Relaxed crystal structures

ScAuIn (P-62m), no spin, relaxed in r2SCAN:
{"group": "P-62m", "cell": {"a": 7.625, "c": 3.649}, "sites": [["Sc", "3f", 0.3939, 0, 0], ["Au", "1a", 0, 0, 0], ["Au", "2d", "1/3", "2/3", 0.5], ["In", "3g", 0.7261, 0, 0.5]]}

Gd3Rh2In4 (P-62m), relaxed in r2SCAN:
{"group": "P-62m", "cell": {"a": 7.73, "c": 4.002}, "sites": [["Gd", "3f", 0.4119, 0, 0], ["In", "1a", 0, 0, 0], ["Rh", "2d", "1/3", "2/3", 0.5], ["In", "3g", 0.7233, 0, 0.5]]}

Lu3AgAu2In3 (P-62m), relaxed in r2SCAN:
{"group": "P-62m", "cell": {"a": 7.69, "c": 3.835}, "sites": [["Lu", "3f", 0.4064, 0, 0], ["Ag", "1a", 0, 0, 0], ["Au", "2d", "1/3", "2/3", 0.5], ["In", "3g", 0.7369, 0, 0.5]]}

LiLu3Au2In3 (P-62m), relaxed in r2SCAN:
{"group": "P-62m", "cell": {"a": 7.788, "c": 3.651}, "sites": [["Lu", "3f", 0.4068, 0, 0], ["Li", "1a", 0, 0, 0], ["Au", "2d", "1/3", "2/3", 0.5], ["In", "3g", 0.7441, 0, 0.5]]}

Sc3MgAu2In3 (P-62m), no spin, relaxed in r2SCAN:
{"group": "P-62m", "cell": {"a": 7.921, "c": 3.435}, "sites": [["Sc", "3f", 0.3864, 0, 0], ["Mg", "1a", 0, 0, 0], ["Au", "2d", "1/3", "2/3", 0.5], ["In", "3g", 0.7111, 0, 0.5]]}

Lu3MgAu2In3 (P-62m), relaxed in r2SCAN:
{"group": "P-62m", "cell": {"a": 7.966, "c": 3.641}, "sites": [["Lu", "3f", 0.3955, 0, 0], ["Mg", "1a", 0, 0, 0], ["Au", "2d", "1/3", "2/3", 0.5], ["In", "3g", 0.721, 0, 0.5]]}

LuAgIn (P-62m), no spin, relaxed in r2SCAN:
{"group": "P-62m", "cell": {"a": 7.826, "c": 3.735}, "sites": [["Lu", "3f", 0.3967, 0, 0], ["Ag", "1a", 0, 0, 0], ["Ag", "2d", "1/3", "2/3", 0.5], ["In", "3g", 0.7294, 0, 0.5]]}

GdAgIn (P-62m), relaxed in r2SCAN:
{"group": "P-62m", "cell": {"a": 7.858, "c": 3.976}, "sites": [["Gd", "3f", 0.4042, 0, 0], ["Ag", "1a", 0, 0, 0], ["Ag", "2d", "1/3", "2/3", 0.5], ["In", "3g", 0.7388, 0, 0.5]]}
